Relaxed structures from a DFT study of Mn on Cu's site at the 1/2⟨110⟩ 60° dislocation in Cu (Fm-3m)

They can include metastable forms and reference structures, such as a clean host or a free molecule. Learned potentials proposed many of the starting structures, and made any amorphous part.

The defect in the dipole's cell (Cu629Mn, net moment 4 μB), relaxed in PBEsol with the first 423 atoms held:
630
Lattice="38.3183 0 -0.6299 1.134 24.7042 0.6525 0 0 7.559" pbc="T T T"
Cu 37.302 9.267 -0.253
Cu 34.447 11.239 -0.177
Cu 31.819 0.883 -0.057
Cu 25.798 4.902 -0.086
Cu 21.376 4.965 -0.121
Cu 16.905 5.121 -0.135
Cu 22.924 6.986 -0.073
Cu 27.272 6.958 -0.053
Cu 31.613 7.018 -0.056
Cu 18.603 7.118 -0.092
Cu 35.933 7.139 -0.117
Cu 33.022 9.123 -0.106
Cu 30.176 11.139 -0.064
Cu 36.321 1.027 0.007
Cu 33.232 2.956 -0.027
Cu 37.722 3.107 0.033
Cu 30.205 4.933 -0.049
Cu 34.618 5.036 -0.019
Cu 24.434 9.028 -0.037
Cu 28.729 9.04 -0.048
Cu 20.152 9.137 -0.045
Cu 1.882 7.311 0.271
Cu 34.638 21.572 0.59
Cu 36.044 23.65 0.636
Cu 2.519 1.179 0.718
Cu 0.779 5.183 0.729
Cu 37.773 19.651 0.664
Cu 39.147 21.733 0.676
Cu 3.948 3.23 0.837
Cu 36.519 17.538 0.844
Cu 7.054 1.239 0.867
Cu 38.01 13.446 0.908
Cu 11.574 1.232 0.953
Cu 8.514 3.272 1.002
Cu 5.376 5.264 1.049
Cu 36.582 11.314 0.997
Cu 35.155 15.408 1.004
Cu 13.071 3.241 1.051
Cu 19.151 5.034 1.129
Cu 14.624 5.216 1.125
Cu 9.965 5.306 1.124
Cu 38.073 7.225 1.056
Cu 35.164 9.186 1.094
Cu 33.741 13.292 1.095
Cu 34.068 0.947 1.237
Cu 31.001 2.902 1.207
Cu 23.59 4.921 1.154
Cu 28.002 4.907 1.194
Cu 32.408 4.977 1.225
Cu 20.756 7.04 1.176
Cu 25.098 6.959 1.198
Cu 29.444 6.98 1.209
Cu 33.777 7.071 1.185
Cu 16.478 7.215 1.163
Cu 8.213 7.37 1.197
Cu 12.332 7.409 1.169
Cu 26.582 9.021 1.222
Cu 22.288 9.067 1.22
Cu 30.876 9.075 1.191
Cu 18.027 9.23 1.212
Cu 13.807 9.441 1.219
Cu 9.595 9.493 1.25
Cu 32.311 11.181 1.15
Cu 35.471 3.026 1.258
Cu 36.843 5.107 1.274
Cu 5.38 9.435 1.33
Cu 6.79 11.538 1.327
Cu 15.279 11.455 1.26
Cu 11.032 11.574 1.276
Cu 8.23 13.638 1.325
Cu 12.496 13.624 1.302
Cu 9.696 15.72 1.333
Cu 13.987 15.659 1.337
Cu 6.839 17.767 1.347
Cu 3.883 19.775 1.335
Cu 2.234 23.81 1.326
Cu 4.005 7.338 1.35
Cu 2.533 11.462 1.442
Cu 3.964 13.57 1.393
Cu 1.111 15.571 1.445
Cu 5.401 15.675 1.358
Cu 2.503 17.683 1.365
Cu 11.186 17.778 1.36
Cu 8.288 19.837 1.367
Cu 12.703 19.811 1.406
Cu 5.296 21.849 1.355
Cu 9.753 21.882 1.421
Cu 6.732 23.905 1.412
Cu 1.119 9.351 1.524
Cu 14.21 21.822 1.469
Cu 11.227 23.913 1.505
Cu 0.26 1.11 1.93
Cu 35.528 19.575 1.856
Cu 36.899 21.653 1.904
Cu 33.785 23.576 1.852
Cu 38.3 23.733 1.927
Cu 1.669 3.186 1.986
Cu 38.663 17.619 2.031
Cu 4.785 1.219 2.052
Cu 9.318 1.248 2.18
Cu 13.827 1.177 2.232
Cu 6.231 3.251 2.2
Cu 3.078 5.236 2.17
Cu 38.716 11.397 2.162
Cu 37.29 15.494 2.156
Cu 34.39 17.446 2.242
Cu 15.343 3.156 2.32
Cu 10.794 3.279 2.294
Cu 37.302 9.267 2.267
Cu 34.447 11.239 2.343
Cu 35.876 13.363 2.262
Cu 25.798 4.902 2.434
Cu 21.376 4.965 2.399
Cu 16.905 5.121 2.384
Cu 7.662 5.286 2.365
Cu 12.299 5.29 2.387
Cu 22.924 6.986 2.447
Cu 18.603 7.118 2.427
Cu 35.933 7.139 2.403
Cu 14.389 7.326 2.424
Cu 10.282 7.41 2.438
Cu 33.022 9.123 2.414
Cu 31.819 0.883 2.463
Cu 36.321 1.027 2.526
Cu 33.232 2.956 2.492
Cu 30.205 4.933 2.47
Cu 34.618 5.036 2.501
Cu 27.272 6.958 2.466
Cu 31.613 7.018 2.463
Cu 6.117 7.343 2.503
Cu 24.434 9.028 2.483
Cu 28.729 9.04 2.472
Cu 20.152 9.137 2.475
Cu 15.915 9.339 2.473
Cu 7.49 9.461 2.54
Cu 11.7 9.499 2.49
Cu 30.176 11.139 2.456
Cu 17.398 11.351 2.517
Cu 13.156 11.537 2.525
Cu 37.722 3.107 2.552
Cu 4.665 11.505 2.634
Cu 8.911 11.566 2.556
Cu 6.098 13.609 2.611
Cu 10.362 13.648 2.569
Cu 14.627 13.561 2.56
Cu 7.548 15.706 2.6
Cu 11.843 15.705 2.593
Cu 4.669 17.732 2.61
Cu 13.359 17.744 2.632
Cu 9.011 17.784 2.611
Cu 1.675 19.72 2.579
Cu 6.086 19.815 2.609
Cu 10.493 19.836 2.647
Cu 3.066 21.799 2.589
Cu 7.524 21.876 2.647
Cu 4.482 23.87 2.623
Cu 3.256 9.406 2.669
Cu 1.828 13.517 2.715
Cu 3.254 15.63 2.651
Cu 11.98 21.866 2.709
Cu 8.982 23.918 2.724
Cu 1.882 7.311 2.79
Cu 13.468 23.881 2.791
Cu 34.638 21.572 3.11
Cu 2.519 1.179 3.238
Cu 0.779 5.183 3.249
Cu 37.773 19.651 3.183
Cu 39.147 21.733 3.195
Cu 36.044 23.65 3.156
Cu 7.054 1.239 3.387
Cu 3.948 3.23 3.357
Cu 38.01 13.446 3.427
Cu 36.519 17.538 3.364
Cu 11.574 1.232 3.472
Cu 8.514 3.272 3.521
Cu 36.582 11.314 3.517
Cu 35.155 15.408 3.524
Cu 13.071 3.241 3.571
Cu 19.151 5.034 3.649
Cu 14.624 5.216 3.644
Cu 5.376 5.264 3.569
Cu 9.965 5.306 3.644
Cu 38.073 7.225 3.576
Cu 35.164 9.186 3.614
Cu 33.741 13.292 3.615
Cu 31.001 2.902 3.727
Cu 23.59 4.921 3.674
Cu 28.002 4.907 3.713
Cu 32.408 4.977 3.744
Cu 20.756 7.04 3.696
Cu 25.098 6.959 3.718
Cu 29.444 6.98 3.729
Cu 33.777 7.071 3.705
Cu 16.478 7.215 3.683
Cu 8.213 7.37 3.717
Cu 12.332 7.409 3.689
Cu 26.582 9.021 3.741
Cu 22.288 9.067 3.739
Cu 30.876 9.075 3.711
Cu 18.027 9.23 3.732
Cu 13.807 9.441 3.739
Cu 32.311 11.181 3.669
Cu 34.068 0.947 3.757
Cu 35.471 3.026 3.777
Cu 36.843 5.107 3.793
Cu 5.38 9.435 3.849
Cu 9.595 9.493 3.769
Cu 6.79 11.538 3.847
Cu 15.279 11.455 3.779
Cu 11.032 11.574 3.796
Cu 8.23 13.638 3.844
Cu 12.496 13.624 3.822
Cu 2.234 23.81 3.846
Cu 4.005 7.338 3.87
Cu 3.964 13.57 3.913
Cu 5.401 15.675 3.878
Cu 9.696 15.72 3.853
Cu 13.987 15.659 3.857
Cu 2.503 17.683 3.885
Cu 6.839 17.767 3.866
Cu 11.186 17.778 3.88
Cu 3.883 19.775 3.854
Cu 8.288 19.837 3.887
Cu 12.703 19.811 3.925
Cu 5.296 21.849 3.875
Cu 9.753 21.882 3.941
Cu 6.732 23.905 3.932
Cu 1.119 9.351 4.043
Cu 2.533 11.462 3.961
Cu 1.111 15.571 3.965
Cu 14.21 21.822 3.989
Cu 11.227 23.913 4.024
Cu 0.26 1.11 4.449
Cu 35.528 19.575 4.376
Cu 36.899 21.653 4.424
Cu 33.785 23.576 4.372
Cu 38.3 23.733 4.447
Cu 1.669 3.186 4.505
Cu 38.663 17.619 4.55
Cu 4.785 1.219 4.571
Cu 9.318 1.248 4.7
Cu 6.231 3.251 4.719
Cu 3.078 5.236 4.69
Cu 38.716 11.397 4.681
Cu 37.29 15.494 4.676
Cu 13.827 1.177 4.751
Cu 15.343 3.156 4.84
Cu 10.794 3.279 4.814
Cu 37.302 9.267 4.786
Cu 35.876 13.363 4.781
Cu 34.39 17.446 4.762
Cu 21.376 4.965 4.919
Cu 16.905 5.121 4.904
Cu 7.662 5.286 4.885
Cu 12.299 5.29 4.907
Cu 18.603 7.118 4.947
Cu 35.933 7.139 4.922
Cu 14.389 7.326 4.943
Cu 33.022 9.123 4.934
Cu 34.447 11.239 4.862
Cu 31.819 0.883 4.982
Cu 36.321 1.027 5.046
Cu 33.232 2.956 5.012
Cu 25.798 4.902 4.953
Cu 30.205 4.933 4.99
Cu 34.618 5.036 5.02
Cu 22.924 6.986 4.966
Cu 27.272 6.958 4.986
Cu 31.613 7.018 4.983
Cu 6.117 7.343 5.022
Cu 10.282 7.41 4.958
Cu 24.434 9.028 5.003
Cu 28.729 9.04 4.992
Cu 20.152 9.137 4.994
Cu 15.915 9.339 4.992
Cu 11.7 9.499 5.01
Cu 30.176 11.139 4.975
Cu 17.398 11.351 5.037
Cu 13.156 11.537 5.045
Cu 37.722 3.107 5.072
Cu 7.49 9.461 5.06
Cu 8.911 11.566 5.076
Cu 6.098 13.609 5.131
Cu 10.362 13.648 5.089
Cu 14.627 13.561 5.08
Cu 7.548 15.706 5.12
Cu 11.843 15.705 5.113
Cu 4.669 17.732 5.129
Cu 9.011 17.784 5.13
Cu 1.675 19.72 5.099
Cu 6.086 19.815 5.129
Cu 3.066 21.799 5.109
Cu 4.482 23.87 5.142
Cu 3.256 9.406 5.188
Cu 4.665 11.505 5.153
Cu 1.828 13.517 5.234
Cu 3.254 15.63 5.17
Cu 13.359 17.744 5.151
Cu 10.493 19.836 5.167
Cu 7.524 21.876 5.167
Cu 11.98 21.866 5.229
Cu 8.982 23.918 5.244
Cu 1.882 7.311 5.31
Cu 13.468 23.881 5.311
Cu 34.638 21.571 5.63
Cu 37.773 19.651 5.703
Cu 39.147 21.733 5.715
Cu 36.044 23.65 5.675
Cu 2.519 1.179 5.758
Cu 0.779 5.183 5.768
Cu 7.054 1.239 5.907
Cu 3.948 3.23 5.877
Cu 38.01 13.446 5.947
Cu 36.519 17.538 5.883
Cu 11.574 1.232 5.992
Cu 8.514 3.272 6.041
Cu 36.582 11.314 6.036
Cu 35.155 15.408 6.043
Cu 13.071 3.241 6.09
Cu 5.376 5.264 6.088
Cu 38.073 7.225 6.096
Cu 35.164 9.186 6.133
Cu 33.741 13.292 6.134
Cu 31.001 2.902 6.247
Cu 23.59 4.921 6.194
Cu 28.002 4.907 6.233
Cu 19.151 5.034 6.168
Cu 14.624 5.216 6.164
Cu 9.965 5.306 6.164
Cu 20.756 7.04 6.215
Cu 25.098 6.959 6.237
Cu 29.444 6.98 6.249
Cu 33.777 7.071 6.224
Cu 16.478 7.215 6.202
Cu 8.213 7.37 6.236
Cu 12.332 7.409 6.209
Cu 30.876 9.075 6.231
Cu 32.311 11.181 6.189
Cu 34.068 0.947 6.277
Cu 35.471 3.026 6.297
Cu 32.408 4.977 6.264
Cu 36.843 5.107 6.313
Cu 26.582 9.021 6.261
Cu 22.288 9.067 6.259
Cu 18.027 9.23 6.251
Cu 13.807 9.441 6.258
Cu 9.595 9.493 6.289
Cu 15.279 11.455 6.299
Cu 11.032 11.574 6.316
Cu 12.496 13.624 6.342
Cu 4.005 7.338 6.389
Cu 5.38 9.435 6.369
Cu 6.79 11.538 6.367
Cu 3.964 13.57 6.433
Cu 8.23 13.638 6.364
Cu 5.401 15.675 6.397
Cu 9.696 15.72 6.373
Cu 13.987 15.659 6.377
Cu 2.503 17.683 6.404
Cu 6.839 17.767 6.386
Cu 11.186 17.778 6.4
Cu 3.883 19.775 6.374
Cu 8.288 19.837 6.406
Cu 12.703 19.811 6.445
Cu 5.296 21.849 6.395
Cu 2.234 23.81 6.365
Cu 2.533 11.462 6.481
Cu 1.111 15.571 6.484
Cu 14.21 21.822 6.509
Cu 9.753 21.882 6.461
Cu 6.732 23.905 6.452
Cu 11.227 23.913 6.544
Cu 1.119 9.351 6.563
Cu 35.528 19.575 6.895
Cu 36.899 21.653 6.944
Cu 33.785 23.576 6.892
Cu 0.26 1.11 6.969
Cu 1.669 3.186 7.025
Cu 38.3 23.733 6.966
Cu 4.785 1.219 7.091
Cu 38.663 17.619 7.07
Cu 9.318 1.248 7.22
Cu 6.231 3.251 7.239
Cu 3.078 5.236 7.209
Cu 38.716 11.397 7.201
Cu 37.29 15.494 7.196
Cu 13.827 1.177 7.271
Cu 10.794 3.279 7.334
Cu 35.876 13.363 7.301
Cu 34.39 17.446 7.281
Cu 15.343 3.156 7.359
Cu 7.662 5.286 7.405
Cu 12.299 5.29 7.426
Cu 6.117 7.343 7.542
Cu 14.389 7.326 7.463
Cu 10.282 7.41 7.478
Cu 15.915 9.339 7.512
Cu 11.7 9.499 7.53
Cu 7.49 9.461 7.58
Cu 17.398 11.351 7.556
Cu 13.156 11.537 7.565
Cu 8.911 11.566 7.595
Cu 10.362 13.648 7.61
Cu 14.627 13.561 7.599
Cu 7.548 15.706 7.64
Cu 11.843 15.705 7.633
Cu 4.669 17.732 7.649
Cu 1.675 19.72 7.619
Cu 6.086 19.815 7.648
Cu 3.066 21.799 7.628
Cu 3.256 9.406 7.708
Cu 4.665 11.505 7.673
Cu 6.098 13.609 7.651
Cu 3.254 15.63 7.69
Cu 13.359 17.744 7.671
Cu 9.011 17.784 7.651
Cu 10.493 19.836 7.686
Cu 7.524 21.876 7.688
Cu 11.98 21.866 7.75
Cu 4.482 23.87 7.662
Cu 1.828 13.517 7.754
Cu 8.982 23.918 7.763
Cu 13.468 23.881 7.83
Cu 18.337 0.994 -0.262
Cu 27.324 0.828 -0.155
Cu 22.832 0.851 -0.228
Cu 19.851 2.971 -0.183
Cu 24.317 2.869 -0.146
Cu 28.774 2.871 -0.083
Cu 31.609 13.243 -0.092
Cu 25.913 11.089 -0.016
Cu 21.645 11.16 -0.004
Cu 23.115 13.183 0.029
Cu 27.361 13.179 -0.006
Cu 28.778 15.287 0.006
Cu 30.155 17.399 0.033
Cu 24.572 15.22 0.062
Cu 25.973 17.341 0.113
Cu 21.883 17.4 0.131
Mn 24.018 19.422 0.169
Cu 28.66 19.461 0.201
Cu 25.529 21.474 0.271
Cu 22.473 23.552 0.33
Cu 33.241 19.514 0.437
Cu 30.083 21.496 0.381
Cu 26.995 23.503 0.39
Cu 31.523 23.53 0.526
Cu 20.588 0.909 1.012
Cu 16.082 1.09 0.986
Cu 25.074 0.824 1.061
Cu 22.088 2.906 1.092
Cu 26.544 2.858 1.143
Cu 17.603 3.059 1.067
Cu 29.57 0.843 1.158
Cu 28.045 11.108 1.226
Cu 29.482 13.209 1.22
Cu 30.892 15.31 1.21
Cu 32.267 17.402 1.166
Cu 23.778 11.103 1.253
Cu 19.518 11.247 1.256
Cu 25.242 13.156 1.276
Cu 20.99 13.261 1.295
Cu 16.753 13.471 1.3
Cu 22.459 15.27 1.335
Cu 26.674 15.253 1.3
Cu 18.244 15.487 1.345
Cu 28.053 17.378 1.349
Cu 23.928 17.279 1.398
Cu 19.793 17.502 1.392
Cu 15.524 17.684 1.383
Cu 26.372 19.442 1.44
Cu 21.666 19.51 1.439
Cu 17.143 19.688 1.429
Cu 30.94 19.482 1.534
Cu 23.23 21.492 1.516
Cu 18.695 21.662 1.491
Cu 15.712 23.816 1.549
Cu 27.803 21.478 1.57
Cu 24.729 23.504 1.613
Cu 20.217 23.632 1.573
Cu 29.254 23.508 1.709
Cu 32.363 21.517 1.751
Cu 22.832 0.849 2.291
Cu 18.337 0.995 2.257
Cu 19.85 2.973 2.335
Cu 27.318 0.822 2.365
Cu 24.317 2.868 2.373
Cu 28.772 2.868 2.437
Cu 31.608 13.243 2.428
Cu 33.019 15.344 2.382
Cu 25.913 11.087 2.503
Cu 21.644 11.16 2.515
Cu 23.115 13.183 2.549
Cu 27.362 13.179 2.514
Cu 28.779 15.287 2.525
Cu 18.872 13.366 2.559
Cu 24.574 15.212 2.587
Cu 20.354 15.379 2.602
Cu 16.122 15.583 2.602
Cu 25.979 17.338 2.633
Cu 30.153 17.399 2.553
Cu 21.873 17.392 2.652
Cu 17.673 17.602 2.65
Cu 24.012 19.428 2.699
Cu 28.659 19.461 2.723
Cu 19.385 19.599 2.695
Cu 14.916 19.76 2.68
Cu 16.446 21.752 2.742
Cu 25.507 21.452 2.789
Cu 20.953 21.568 2.76
Cu 17.961 23.728 2.821
Cu 30.081 21.495 2.901
Cu 26.982 23.489 2.909
Cu 22.471 23.553 2.852
Cu 33.243 19.514 2.956
Cu 31.522 23.529 3.046
Cu 20.585 0.915 3.53
Cu 16.082 1.09 3.505
Cu 25.072 0.822 3.581
Cu 22.088 2.906 3.611
Cu 17.603 3.059 3.587
Cu 29.569 0.841 3.677
Cu 26.544 2.857 3.663
Cu 28.044 11.107 3.746
Cu 29.482 13.21 3.739
Cu 30.891 15.311 3.73
Cu 32.267 17.402 3.685
Cu 23.778 11.103 3.772
Cu 19.518 11.247 3.776
Cu 25.244 13.15 3.797
Cu 20.991 13.262 3.815
Cu 16.752 13.47 3.82
Cu 26.676 15.254 3.82
Cu 22.461 15.275 3.854
Cu 18.243 15.487 3.864
Cu 23.927 17.302 3.903
Cu 28.053 17.38 3.87
Cu 19.792 17.503 3.913
Cu 15.524 17.683 3.902
Cu 17.138 19.687 3.949
Cu 26.358 19.436 3.955
Cu 21.672 19.506 3.951
Cu 23.226 21.483 4.029
Cu 18.693 21.663 4.011
Cu 30.944 19.482 4.053
Cu 27.793 21.471 4.09
Cu 24.725 23.497 4.132
Cu 20.215 23.635 4.093
Cu 15.711 23.817 4.069
Cu 29.25 23.504 4.228
Cu 32.364 21.518 4.271
Cu 22.831 0.85 4.811
Cu 18.337 0.994 4.777
Cu 27.318 0.822 4.884
Cu 24.317 2.869 4.893
Cu 19.851 2.972 4.857
Cu 31.608 13.243 4.948
Cu 33.019 15.344 4.901
Cu 28.772 2.868 4.956
Cu 25.913 11.086 5.025
Cu 21.644 11.16 5.035
Cu 27.362 13.179 5.033
Cu 28.779 15.287 5.045
Cu 23.115 13.183 5.068
Cu 18.872 13.366 5.078
Cu 24.574 15.217 5.097
Cu 20.354 15.379 5.122
Cu 16.122 15.583 5.122
Cu 30.155 17.399 5.072
Cu 25.979 17.338 5.153
Cu 21.873 17.392 5.17
Cu 17.673 17.602 5.17
Cu 24.011 19.425 5.197
Cu 28.662 19.46 5.237
Cu 19.385 19.6 5.211
Cu 14.916 19.76 5.201
Cu 25.504 21.449 5.312
Cu 20.953 21.57 5.275
Cu 16.446 21.752 5.263
Cu 17.961 23.728 5.341
Cu 30.082 21.495 5.42
Cu 26.982 23.489 5.428
Cu 22.469 23.558 5.364
Cu 33.241 19.514 5.477
Cu 31.523 23.529 5.565
Cu 16.083 1.09 6.025
Cu 25.073 0.824 6.1
Cu 20.587 0.909 6.051
Cu 22.088 2.906 6.131
Cu 17.603 3.059 6.106
Cu 29.571 0.843 6.196
Cu 26.544 2.858 6.182
Cu 30.892 15.31 6.25
Cu 32.267 17.402 6.205
Cu 23.778 11.103 6.292
Cu 28.044 11.108 6.265
Cu 19.518 11.247 6.296
Cu 25.242 13.156 6.315
Cu 29.482 13.21 6.259
Cu 20.99 13.261 6.335
Cu 16.753 13.471 6.34
Cu 26.674 15.252 6.34
Cu 22.459 15.271 6.374
Cu 18.244 15.487 6.384
Cu 23.929 17.283 6.409
Cu 28.054 17.378 6.391
Cu 19.793 17.503 6.434
Cu 15.524 17.683 6.422
Cu 26.376 19.44 6.47
Cu 21.668 19.512 6.463
Cu 17.143 19.688 6.469
Cu 23.227 21.5 6.54
Cu 18.695 21.662 6.531
Cu 30.94 19.482 6.573
Cu 27.804 21.477 6.608
Cu 20.217 23.632 6.614
Cu 15.712 23.816 6.588
Cu 24.728 23.505 6.651
Cu 29.255 23.507 6.747
Cu 32.364 21.517 6.79
Cu 33.019 15.344 7.421
Cu 18.871 13.365 7.598
Cu 20.355 15.38 7.641
Cu 16.122 15.583 7.642
Cu 17.672 17.602 7.689
Cu 19.39 19.599 7.732
Cu 14.917 19.76 7.72
Cu 20.959 21.566 7.797
Cu 16.446 21.752 7.782
Cu 17.962 23.728 7.861
